Relaxed structures: Rh(111) on Sr-ended SrHfO3(010) (orthorhombic perovskite structure)

The metal film is strained to fit the substrate, and the learned potential PET-MAD placed it. DFT then relaxed the substrate's upper half and the film's two nearest planes, with the rest of the film rigid.

The substrate's slab alone (12 Hf, 36 O and 12 Sr atoms), relaxed in r2SCAN+rVV10:
60
Lattice="5.7537 5.781 0 -11.5074 5.781 0 0 0 26.1426" pbc="T T F"
O -4.426 4.439 5.5
O 1.328 4.439 5.5
O -9.958 7.33 5.503
O -4.205 7.33 5.503
O 1.549 7.33 5.503
O -4.426 10.22 5.5
Hf -5.697 2.867 5.801
Hf 0.056 2.867 5.801
Hf -8.687 5.758 5.801
Hf -2.933 5.758 5.801
Hf 2.821 5.758 5.801
Hf -5.697 8.648 5.801
O -1.362 1.367 6.042
O -7.269 4.258 6.043
O -1.515 4.258 6.043
O 4.238 4.258 6.043
O -7.115 7.149 6.042
O -1.362 7.149 6.042
Sr -2.845 2.738 7.725
O -5.348 2.977 7.725
O 0.405 2.977 7.725
Sr -5.786 5.629 7.725
Sr -0.032 5.629 7.725
O -9.036 5.868 7.725
O -3.282 5.868 7.725
O 2.471 5.868 7.725
Sr -8.598 8.519 7.725
Sr -2.845 8.519 7.725
O -5.348 8.758 7.725
Sr -5.786 11.41 7.725
O -1.185 1.202 9.551
O -7.442 4.093 9.552
O -1.688 4.093 9.552
O 4.065 4.093 9.552
O -6.939 6.984 9.551
O -1.185 6.984 9.551
Hf -5.736 2.92 9.819
Hf 0.018 2.92 9.819
Hf -8.646 5.809 9.819
Hf -2.892 5.809 9.819
Hf 2.861 5.809 9.819
Hf -5.736 8.701 9.819
O 1.714 1.733 10.037
O -4.587 4.623 10.038
O 1.167 4.623 10.038
O -4.04 7.514 10.037
O 1.714 7.514 10.037
O -4.587 10.404 10.038
Sr -0.117 0.222 11.659
Sr -2.758 3.112 11.659
Sr 2.996 3.112 11.659
Sr -5.87 6.003 11.659
Sr -0.117 6.003 11.659
Sr -2.758 8.893 11.659
O -0.337 2.755 11.81
O -8.288 5.645 11.81
O -2.534 5.645 11.81
O 3.22 5.645 11.81
O -6.091 8.536 11.81
O -0.337 8.536 11.81

The strained film alone (60 Rh atoms), relaxed in r2SCAN+rVV10:
60
Lattice="5.7537 5.781 0 -11.5074 5.781 0 0 0 26.1426" pbc="T T F"
Rh -0.478 0.419 14.2
Rh 1.44 2.346 14.2
Rh -1.245 3.117 14.2
Rh -3.93 3.888 14.2
Rh 3.358 4.273 14.2
Rh -6.615 4.659 14.2
Rh 0.673 5.044 14.2
Rh -9.3 5.43 14.2
Rh -2.012 5.815 14.2
Rh -4.697 6.586 14.2
Rh 2.591 6.971 14.2
Rh -7.382 7.357 14.2
Rh -0.094 7.742 14.2
Rh -2.779 8.513 14.2
Rh -5.464 9.284 14.2
Rh -0.112 1.972 16.309
Rh -2.797 2.742 16.309
Rh -5.482 3.513 16.309
Rh 1.806 3.899 16.309
Rh -8.167 4.284 16.309
Rh -0.879 4.669 16.309
Rh -3.564 5.44 16.309
Rh 3.724 5.826 16.309
Rh -6.249 6.211 16.309
Rh 1.039 6.596 16.309
Rh -8.934 6.982 16.309
Rh -1.646 7.367 16.309
Rh -4.331 8.138 16.309
Rh -7.016 8.909 16.309
Rh -5.098 10.836 16.309
Rh -1.665 1.604 18.4
Rh -4.35 2.374 18.4
Rh 0.253 3.531 18.4
Rh -2.432 4.301 18.4
Rh -5.117 5.072 18.4
Rh 2.171 5.458 18.4
Rh -7.802 5.843 18.4
Rh -0.514 6.228 18.4
Rh -10.488 6.614 18.4
Rh -3.199 6.999 18.4
Rh -5.885 7.77 18.4
Rh -8.57 8.541 18.4
Rh -1.281 8.926 18.4
Rh -3.967 9.697 18.4
Rh -6.652 10.468 18.4
Rh -0.514 0.447 20.587
Rh 1.404 2.374 20.587
Rh -1.281 3.145 20.587
Rh -3.967 3.916 20.587
Rh 3.321 4.301 20.587
Rh -6.652 4.687 20.587
Rh 0.636 5.072 20.587
Rh -9.337 5.458 20.587
Rh -2.049 5.843 20.587
Rh -4.734 6.614 20.587
Rh 2.554 6.999 20.587
Rh -7.419 7.385 20.587
Rh -0.131 7.77 20.587
Rh -2.816 8.541 20.587
Rh -5.501 9.312 20.587
